Relaxed surfaces of ZrB (Pnma)

Miller indices refer to the conventional cell with roughly a = 6.6 Å, b = 3.3 Å, c = 5.0 Å. A slab's termination, or an adsorbate's site, needn't be the most stable one. Unless it was free, the lattice is the bulk crystal's, which may come from another functional.

A (101) slab with Zr4 beyond the crystal's formula (B12Zr16), relaxed in r2SCAN:
28
Lattice="3.2537 0 0 0 8.326 0 0 0 29.4919" pbc="T T F"
Zr 2.44 6.656 7.701
Zr 2.44 3.312 8.573
Zr 0.813 0.592 8.928
Zr 0.813 5.549 9.977
B 2.44 7.497 10.268
B 0.813 3.041 10.477
B 2.44 3.834 10.976
B 0.813 7.767 11.179
Zr 2.44 1.37 11.5
Zr 2.44 6.338 12.55
Zr 0.813 3.675 12.938
Zr 0.813 0.302 13.97
B 2.44 2.247 14.284
B 0.813 6.125 14.499
B 2.44 6.946 14.993
B 0.813 2.499 15.208
Zr 2.44 4.444 15.521
Zr 2.44 1.07 16.554
Zr 0.813 6.734 16.942
Zr 0.813 3.376 17.992
B 2.44 5.305 18.313
B 0.813 0.912 18.516
B 2.44 1.705 19.015
B 0.813 5.575 19.224
Zr 2.44 7.522 19.515
Zr 2.44 4.154 20.564
Zr 0.813 1.433 20.919
Zr 0.813 6.416 21.79

A (101) slab with Zr6 beyond the crystal's formula (B24Zr30), relaxed in r2SCAN:
54
Lattice="3.2537 0 0 0 16.6519 0 0 0 29.4919" pbc="T T F"
Zr 2.44 14.99 7.719
Zr 2.44 3.258 8.6
Zr 2.44 11.599 8.59
Zr 0.813 0.603 8.929
Zr 0.813 8.918 9.001
Zr 0.813 5.593 9.923
Zr 0.813 13.873 9.979
B 2.44 7.532 10.327
B 2.44 15.829 10.269
B 0.813 3.108 10.497
B 0.813 11.348 10.474
B 2.44 3.915 10.974
B 2.44 12.155 10.978
B 0.813 7.782 11.209
B 0.813 16.105 11.181
Zr 2.44 1.4 11.488
Zr 2.44 9.71 11.523
Zr 2.44 6.318 12.536
Zr 2.44 14.666 12.547
Zr 0.813 3.684 12.94
Zr 0.813 12.002 12.948
Zr 0.813 0.303 13.961
Zr 0.813 8.624 13.973
B 2.44 2.25 14.273
B 2.44 10.573 14.294
B 0.813 6.126 14.497
B 0.813 14.449 14.502
B 2.44 6.945 14.995
B 2.44 15.274 14.99
B 0.813 2.499 15.198
B 0.813 10.822 15.219
Zr 2.44 4.447 15.519
Zr 2.44 12.769 15.531
Zr 2.44 1.07 16.544
Zr 2.44 9.388 16.552
Zr 0.813 15.058 16.945
Zr 0.813 6.754 16.956
Zr 0.813 3.362 17.969
Zr 0.813 11.672 18.004
B 2.44 5.289 18.283
B 2.44 13.619 18.31
B 0.813 0.917 18.514
B 0.813 9.156 18.518
B 2.44 1.724 19.018
B 2.44 9.964 18.995
B 0.813 5.539 19.165
B 0.813 13.894 19.223
Zr 2.44 15.851 19.513
Zr 2.44 7.479 19.569
Zr 2.44 4.154 20.491
Zr 2.44 12.468 20.563
Zr 0.813 1.473 20.902
Zr 0.813 9.814 20.892
Zr 0.813 14.734 21.773

A (101) slab with Zr2 beyond the crystal's formula (B12Zr14), relaxed in r2SCAN:
26
Lattice="3.2537 0 0 0 8.326 0 0 0 27.4386" pbc="T T F"
Zr 2.44 0.168 7.583
Zr 0.813 5.861 7.979
Zr 0.813 2.53 8.913
B 2.44 4.479 9.304
B 0.813 0.024 9.461
B 2.44 0.848 9.949
B 0.813 4.736 10.19
Zr 2.44 6.679 10.481
Zr 2.44 3.26 11.51
Zr 0.813 0.622 11.918
Zr 0.813 5.57 12.934
B 2.44 7.518 13.259
B 0.813 3.067 13.474
B 2.44 3.89 13.965
B 0.813 7.766 14.18
Zr 2.44 1.388 14.505
Zr 2.44 6.336 15.521
Zr 0.813 3.698 15.929
Zr 0.813 0.279 16.958
B 2.44 2.222 17.249
B 0.813 6.109 17.49
B 2.44 6.934 17.978
B 0.813 2.479 18.134
Zr 2.44 4.428 18.525
Zr 2.44 1.097 19.459
Zr 0.813 6.79 19.856
